Relaxed structures: Pm-3m YB6(111) on P-421c Pd4S(100)

2 cells of YB6(111) on 2 of Pd4S(100), with [10-1] along [001]; the film is strained by +2.6% and −3.1% in the plane and +0.4% along its normal. The learned potential PET-MAD placed the film on the substrate, for up to three pairs of terminations. DFT then relaxed up to 6 Å on each side of the interface, with the rest of the substrate held and the rest of the film rigid, and the same atoms of each slab alone.

The interface (60 B, 40 Pd, 10 S and 10 Y atoms), relaxed in r2SCAN+rVV10:
120
Lattice="0 5.5993 0 -10.2712 0 0 0 0 38.4" pbc="T T F"
S -7.556 3.043 7.51
S -2.421 3.043 7.51
Pd -6.398 4.874 8.391
Pd -1.263 4.874 8.391
Pd -5.787 2.087 8.609
Pd -0.651 2.087 8.609
Pd -8.35 1.226 8.788
Pd -3.215 1.226 8.788
Pd -8.965 4.008 9.062
Pd -3.829 4.008 9.062
S -10.12 0.277 9.927
S -4.984 0.277 9.927
Pd -6.728 3.659 10.763
Pd -1.593 3.659 10.763
Pd -6.88 0.851 11.195
Pd -1.744 0.851 11.195
Pd -9.473 2.11 11.349
Pd -4.337 2.11 11.349
Pd -9.195 4.847 11.779
Pd -4.059 4.847 11.779
S -7.68 2.806 12.621
S -2.545 2.806 12.621
Pd -6.328 4.717 13.311
Pd -1.192 4.717 13.311
Pd -5.893 1.918 13.746
Pd -0.757 1.918 13.746
Pd -8.461 0.882 13.93
Pd -3.325 0.882 13.93
Pd -3.769 3.692 14.314
Pd -8.901 3.714 14.351
S -5.206 0.065 15.086
S -10.267 5.582 15.095
Pd -1.404 3.699 15.932
Pd -6.507 3.75 15.898
Pd -1.817 0.767 16.39
Pd -6.979 0.872 16.449
Pd -9.581 1.894 16.413
Pd -4.446 1.91 16.48
Pd -4.021 4.756 16.822
Pd -9.162 4.69 16.996
S -2.585 2.611 17.518
S -7.801 2.884 17.52
Pd -0.597 2.741 18.849
Pd -5.773 2.765 18.807
Pd -0.798 5.542 18.901
Pd -5.849 5.566 18.883
Pd -8.453 1.079 18.97
Pd -3.217 4.061 19.223
Pd -3.278 1.304 19.56
Pd -8.349 3.916 19.639
B -9.726 0.401 20.603
B -0.911 1.326 20.616
B -9.659 2.131 20.634
B -6.063 4.143 20.617
B -4.586 5.028 20.599
B -4.616 3.257 20.655
Y -6.695 1.353 21.307
Y -1.428 4.085 21.391
B -2.218 1.327 21.645
B -3.828 0.438 21.662
B -3.824 2.228 21.676
B -8.943 3.174 21.703
B -7.348 4.132 21.671
B -8.962 4.986 21.654
B -2.752 0.439 23.053
B -4.269 1.32 23.104
B -2.757 2.192 23.072
B -7.876 3.258 23.088
B -9.409 4.103 23.103
B -7.912 5.008 23.062
Y -10.174 1.283 23.186
Y -5.069 4.141 23.164
B -5.618 1.317 24.046
B -7.147 0.464 24.067
B -7.124 2.199 24.085
B -1.999 3.244 24.08
B -0.482 4.11 24.051
B -1.998 4.983 24.069
B -6.097 0.446 25.474
B -7.604 1.321 25.507
B -6.089 2.179 25.483
B -0.96 3.251 25.482
B -2.47 4.12 25.505
B -0.959 4.985 25.477
Y -3.159 1.321 25.987
Y -8.295 4.12 25.987
B -8.962 1.319 26.432
B -3.826 4.118 26.432
B -0.2 0.455 26.452
B -0.202 2.178 26.454
B -5.336 3.254 26.452
B -5.337 4.978 26.454
B -9.443 0.442 27.854
B -0.701 1.315 27.858
B -9.447 2.19 27.856
B -4.307 3.242 27.854
B -5.836 4.115 27.858
B -4.311 4.989 27.856
Y -6.706 1.32 28.279
Y -1.57 4.119 28.279
B -3.552 0.462 28.815
B -2.052 1.314 28.77
B -3.549 2.169 28.813
B -8.687 3.262 28.815
B -7.188 4.114 28.77
B -8.685 4.968 28.813
B -2.516 0.456 30.245
B -2.516 2.171 30.246
B -7.652 3.256 30.245
B -7.652 4.971 30.246
B -3.98 1.318 30.277
B -9.115 4.117 30.277
Y -10.054 1.312 30.384
Y -4.918 4.112 30.384
B -6.803 0.515 30.969
B -5.425 1.315 30.977
B -6.81 2.112 30.972
B -1.667 3.315 30.969
B -0.289 4.115 30.977
B -1.674 4.912 30.972

The strained slab of Pm-3m YB6(111) alone (60 B and 10 Y atoms), relaxed in r2SCAN+rVV10:
70
Lattice="0 5.5993 0 -10.2712 0 0 0 0 23.04" pbc="T T F"
B -0.92 1.317 6.403
B -6.056 4.117 6.403
B -9.819 0.507 6.456
B -9.818 2.126 6.457
B -4.683 3.306 6.455
B -4.682 4.926 6.456
Y -6.513 1.316 7.039
Y -1.377 4.115 7.039
B -3.833 0.448 7.234
B -2.354 1.317 7.159
B -3.834 2.185 7.234
B -8.969 3.248 7.235
B -7.489 4.117 7.159
B -8.97 4.985 7.234
B -2.756 0.454 8.634
B -2.757 2.18 8.634
B -7.891 3.254 8.634
B -7.892 4.98 8.634
B -4.269 1.317 8.699
B -9.404 4.116 8.699
Y -10.007 1.317 9.19
Y -4.877 4.117 9.189
B -7.137 0.445 9.617
B -5.616 1.316 9.631
B -7.136 2.19 9.617
B -2.001 3.244 9.617
B -0.48 4.116 9.631
B -2 4.99 9.617
B -6.122 0.452 11.04
B -7.635 1.319 11.044
B -6.121 2.183 11.039
B -0.987 3.251 11.04
B -2.499 4.119 11.044
B -0.985 4.983 11.038
Y -3.185 1.321 11.527
Y -8.32 4.121 11.527
B -0.226 0.455 11.991
B -8.987 1.319 11.971
B -0.227 2.179 11.993
B -5.361 3.255 11.991
B -3.852 4.119 11.971
B -5.363 4.979 11.993
B -9.468 0.443 13.393
B -0.726 1.316 13.397
B -9.472 2.191 13.395
B -4.332 3.243 13.393
B -5.861 4.115 13.397
B -4.336 4.99 13.395
Y -6.731 1.32 13.818
Y -1.595 4.12 13.818
B -2.078 1.315 14.309
B -7.213 4.114 14.309
B -3.577 0.463 14.354
B -3.574 2.17 14.352
B -8.713 3.262 14.354
B -8.71 4.969 14.352
B -2.542 0.457 15.784
B -4.005 1.318 15.816
B -2.541 2.172 15.785
B -7.677 3.256 15.784
B -9.141 4.118 15.816
B -7.677 4.972 15.785
Y -10.079 1.313 15.923
Y -4.943 4.113 15.923
B -6.828 0.516 16.508
B -5.45 1.316 16.516
B -6.835 2.113 16.511
B -1.692 3.316 16.508
B -0.315 4.116 16.516
B -1.699 4.912 16.511

The interface (60 B, 40 Pd, 10 S and 10 Y atoms), relaxed in r2SCAN+rVV10:
120
Lattice="0 5.5993 0 -10.2712 0 0 0 0 38.4" pbc="T T F"
Pd -6.883 5.065 7.529
Pd -1.748 5.065 7.529
Pd -6.139 2.45 7.93
Pd -1.003 2.45 7.93
Pd -9.311 4.241 8.224
Pd -4.175 4.241 8.224
Pd -8.602 1.624 8.339
Pd -3.467 1.624 8.339
S -5.353 0.487 8.753
S -0.218 0.487 8.753
Pd -7.155 3.959 9.948
Pd -2.02 3.959 9.948
Pd -6.916 1.111 10.426
Pd -1.78 1.111 10.426
Pd -9.715 2.837 10.7
Pd -4.579 2.837 10.7
Pd -9.469 5.594 10.764
Pd -4.334 5.594 10.764
S -7.715 2.82 11.822
S -2.579 2.82 11.822
Pd -6.328 4.717 12.501
Pd -1.192 4.717 12.501
Pd -5.893 1.918 12.936
Pd -0.757 1.918 12.936
Pd -8.461 0.882 13.12
Pd -3.325 0.882 13.12
Pd -8.895 3.682 13.554
Pd -3.76 3.682 13.554
S -10.259 5.59 14.319
S -5.163 5.576 14.357
Pd -1.359 3.693 15.009
Pd -6.511 3.697 15.092
Pd -1.873 0.889 15.414
Pd -6.938 0.907 15.61
Pd -9.537 1.844 15.666
Pd -4.419 1.884 15.706
Pd -9.046 4.685 16.15
Pd -4 4.656 16.267
S -2.582 2.816 16.737
S -7.791 2.747 16.874
Pd -1.213 4.796 17.46
Pd -6.712 4.691 17.743
Pd -0.802 1.97 17.904
Pd -3.256 1.048 18.325
Pd -9.024 0.429 18.818
Pd -6.573 1.88 18.775
Pd -4.24 3.463 18.832
Pd -8.953 3.265 18.893
S -5.101 0.009 18.987
S -1.453 4.691 19.652
B -3.831 1.945 20.549
B -0.082 0.004 20.577
B -5.411 0.989 20.618
B -5.363 2.723 20.551
B -0.08 3.741 20.569
B -8.912 4.68 20.555
Y -8.179 1.834 21.262
Y -3.504 4.713 21.376
B -2.474 1.878 21.546
B -0.893 1.014 21.643
B -0.892 2.731 21.639
B -6.102 3.775 21.629
B -7.64 4.661 21.62
B -6.13 5.553 21.704
B -2.014 1 23.006
B -1.998 2.749 23.009
B -7.148 3.759 23.04
B -0.494 1.866 23.098
B -5.64 4.642 23.104
B -7.162 5.499 23.092
Y -9.898 4.658 23.294
Y -4.92 1.854 23.35
B -9.419 1.853 24.033
B -7.896 2.704 24.036
B -2.763 3.798 24.021
B -4.286 4.657 24.028
B -2.771 5.543 24.024
B -7.906 0.973 24.065
B -8.925 2.73 25.447
B -3.783 3.792 25.446
B -3.791 5.533 25.443
B -8.933 0.999 25.461
B -7.418 1.86 25.478
B -2.276 4.668 25.452
Y -1.593 1.866 25.951
Y -6.729 4.665 25.951
B -4.553 1 26.415
B -6.062 1.864 26.396
B -4.551 2.724 26.417
B -9.688 3.799 26.415
B -0.926 4.664 26.396
B -9.687 5.523 26.417
B -5.581 0.987 27.817
B -4.052 1.86 27.821
B -5.577 2.735 27.819
B -0.446 3.787 27.817
B -9.188 4.66 27.821
B -0.442 5.535 27.819
Y -8.318 1.865 28.243
Y -3.183 4.665 28.243
B -2.7 1.859 28.733
B -7.836 4.659 28.733
B -1.201 1.007 28.778
B -1.204 2.714 28.776
B -6.337 3.807 28.778
B -6.339 5.513 28.776
B -2.236 1.001 30.209
B -0.773 1.863 30.24
B -2.237 2.717 30.209
B -7.372 3.801 30.209
B -5.909 4.662 30.24
B -7.372 5.516 30.209
Y -4.97 1.858 30.347
Y -10.106 4.657 30.347
B -8.221 1.06 30.933
B -9.599 1.861 30.941
B -8.214 2.657 30.936
B -3.086 3.86 30.933
B -4.463 4.66 30.941
B -3.079 5.457 30.936
